Relaxed structures: I41/amd YPO4(100) on I41/amd ScVO4(100)

1 cell of YPO4(100) on 1 of ScVO4(100), with [001] along [001]; the film is strained by +1.6% and −1.3% in the plane and −0.2% along its normal. The learned potential PET-MAD placed the film on the substrate, for up to three pairs of terminations. DFT then relaxed up to 6 Å on each side of the interface, with the rest of the substrate held and the rest of the film rigid, and the same atoms of each slab alone.

The interface (96 O, 12 P, 12 Sc, 12 V and 12 Y atoms), relaxed in r2SCAN+rVV10:
144
Lattice="6.1175 0 0 0 6.7749 0 0 0 53.76" pbc="T T F"
O 4.899 3.384 6.938
O 5.814 6.774 6.941
O 3.472 1.291 8.041
O 1.122 2.09 8.038
O 1.123 4.68 8.035
O 3.473 5.478 8.037
V 6.099 3.385 8.085
V 4.614 6.772 8.089
Sc 3.128 3.385 8.261
Sc 1.468 6.772 8.258
O 5.047 3.386 9.469
O 5.665 6.769 9.471
O 2.638 3.387 10.256
O 1.953 6.771 10.257
Sc 4.611 3.388 11.532
Sc 6.102 6.774 11.534
V 3.06 0 11.559
O 4.147 1.305 11.558
O 0.444 2.082 11.558
V 1.531 3.386 11.559
O 0.441 4.69 11.56
O 4.147 5.47 11.562
O 1.966 0 12.856
O 2.622 3.387 12.856
O 5.681 0 13.626
O 5.025 3.387 13.626
Sc 1.529 0 14.935
V 4.588 0 14.935
O 3.495 1.309 14.935
O 1.093 2.079 14.935
V 0 3.387 14.935
Sc 3.059 3.387 14.935
O 1.093 4.696 14.935
O 3.495 5.466 14.935
O 5.681 0 16.243
O 5.025 3.387 16.243
O 1.966 0 17.014
O 2.622 3.387 17.014
Sc 0 0 18.322
V 3.059 0 18.322
O 4.152 1.309 18.322
O 0.436 2.079 18.322
V 1.529 3.387 18.322
Sc 4.588 3.387 18.322
O 0.436 4.696 18.322
O 4.152 5.466 18.322
O 1.966 0 19.631
O 2.622 3.387 19.631
O 5.681 0 20.401
O 5.025 3.387 20.401
Sc 1.52 0.001 21.683
V 4.594 0.001 21.714
O 3.511 1.312 21.688
O 1.079 2.078 21.688
Sc 3.07 3.389 21.682
V 6.114 3.389 21.713
O 1.079 4.699 21.687
O 3.51 5.466 21.689
O 5.681 0.002 23.032
O 5.028 3.39 23.032
O 2.032 0.003 23.717
O 2.558 3.391 23.715
V 3.048 0.005 25.055
Sc 6.05 0.005 25.136
O 4.148 1.312 25.091
O 0.446 2.084 25.094
V 1.547 3.392 25.056
Sc 4.664 3.392 25.138
O 0.446 4.7 25.093
O 4.148 5.472 25.093
O 1.874 0.005 26.3
O 2.723 3.393 26.299
O 5.519 0.007 27.252
O 5.195 3.395 27.253
Y 1.5 0.008 28.505
P 4.576 0.009 28.466
O 3.606 1.202 28.475
O 0.991 2.202 28.476
P 0.021 3.395 28.467
Y 3.097 3.396 28.504
O 0.99 4.59 28.475
O 3.607 5.589 28.476
O 5.542 0.009 29.671
O 5.173 3.397 29.672
O 2.093 0.011 30.719
O 2.505 3.399 30.719
P 3.058 0.012 31.918
Y 6.116 0.012 31.914
O 4.031 1.208 31.915
O 0.567 2.203 31.916
P 1.54 3.399 31.918
Y 4.599 3.399 31.914
O 0.567 4.595 31.914
O 4.031 5.591 31.914
O 2.099 0.011 33.122
O 2.499 3.402 33.122
O 5.558 0.013 34.142
O 5.157 3.4 34.142
Y 1.537 0.013 35.345
P 4.598 0.013 35.345
O 3.628 1.208 35.344
O 0.97 2.204 35.344
P 0 3.4 35.344
Y 3.061 3.4 35.345
O 0.969 4.597 35.345
O 3.629 5.592 35.345
O 5.558 0.014 36.547
O 5.157 3.398 36.547
O 2.098 0.013 37.567
O 2.499 3.4 37.567
Y 0.003 0.013 38.77
P 3.059 0.013 38.77
O 4.027 1.21 38.77
O 0.57 2.204 38.77
P 1.539 3.4 38.77
Y 4.595 3.4 38.77
O 0.569 4.596 38.769
O 4.029 5.592 38.769
O 2.099 0.011 39.972
O 2.499 3.402 39.972
O 5.558 0.013 40.992
O 5.157 3.4 40.992
Y 1.555 0.013 42.203
P 4.607 0.013 42.2
O 3.638 1.21 42.196
O 0.96 2.203 42.197
Y 3.042 3.401 42.203
P 6.108 3.4 42.201
O 0.958 4.598 42.199
O 3.639 5.59 42.198
O 5.579 0.016 43.399
O 5.134 3.398 43.399
O 2.183 0.014 44.404
O 2.414 3.4 44.405
Y 0.104 0.013 45.571
Y 4.491 3.4 45.573
P 3.079 0.013 45.693
O 4.097 1.192 45.706
O 0.499 2.221 45.704
P 1.516 3.4 45.691
O 0.498 4.578 45.703
O 4.098 5.61 45.703
O 2.067 0.01 46.809
O 2.527 3.401 46.808

The strained slab of I41/amd YPO4(100) alone (48 O, 12 P and 12 Y atoms), relaxed in r2SCAN+rVV10:
72
Lattice="6.1175 0 0 0 6.7749 0 0 0 33.6" pbc="T T F"
O 5.592 0.017 7.05
O 5.127 3.404 7.05
P 4.579 0.017 8.167
O 3.56 1.195 8.151
O 1.042 2.225 8.151
P 0.023 3.404 8.167
O 1.042 4.583 8.15
O 3.56 5.612 8.15
Y 1.436 0.017 8.283
Y 3.165 3.404 8.284
O 5.471 0.017 9.455
O 5.248 3.404 9.455
O 2.078 0.016 10.457
O 2.523 3.404 10.457
P 3.052 0.016 11.658
Y 6.102 0.016 11.659
O 4.02 1.215 11.658
O 0.583 2.205 11.658
P 1.551 3.404 11.658
Y 4.618 3.404 11.659
O 0.582 4.603 11.657
O 4.021 5.592 11.657
O 2.101 0.015 12.864
O 2.502 3.405 12.864
O 5.561 0.016 13.885
O 5.159 3.404 13.885
Y 1.539 0.016 15.087
P 4.6 0.016 15.087
O 3.63 1.212 15.087
O 0.972 2.208 15.087
P 0.003 3.404 15.087
Y 3.064 3.404 15.087
O 0.971 4.6 15.088
O 3.631 5.596 15.088
O 5.561 0.018 16.29
O 5.16 3.402 16.289
O 2.101 0.016 17.31
O 2.502 3.404 17.31
Y 0.005 0.016 18.512
P 3.061 0.016 18.512
O 4.029 1.213 18.513
O 0.572 2.208 18.513
P 1.542 3.404 18.512
Y 4.598 3.404 18.512
O 0.572 4.599 18.512
O 4.031 5.595 18.512
O 2.101 0.015 19.715
O 2.502 3.405 19.715
O 5.561 0.016 20.735
O 5.159 3.404 20.735
Y 1.558 0.017 21.946
P 4.609 0.016 21.943
O 3.64 1.213 21.938
O 0.962 2.207 21.94
Y 3.044 3.404 21.945
P 6.11 3.404 21.944
O 0.96 4.601 21.942
O 3.641 5.594 21.941
O 5.581 0.02 23.142
O 5.137 3.402 23.141
O 2.186 0.017 24.147
O 2.416 3.403 24.148
Y 0.107 0.017 25.313
Y 4.493 3.404 25.316
P 3.082 0.017 25.435
O 4.099 1.196 25.449
O 0.501 2.225 25.447
P 1.518 3.404 25.434
O 0.501 4.582 25.446
O 4.101 5.613 25.445
O 2.07 0.014 26.552
O 2.53 3.405 26.551
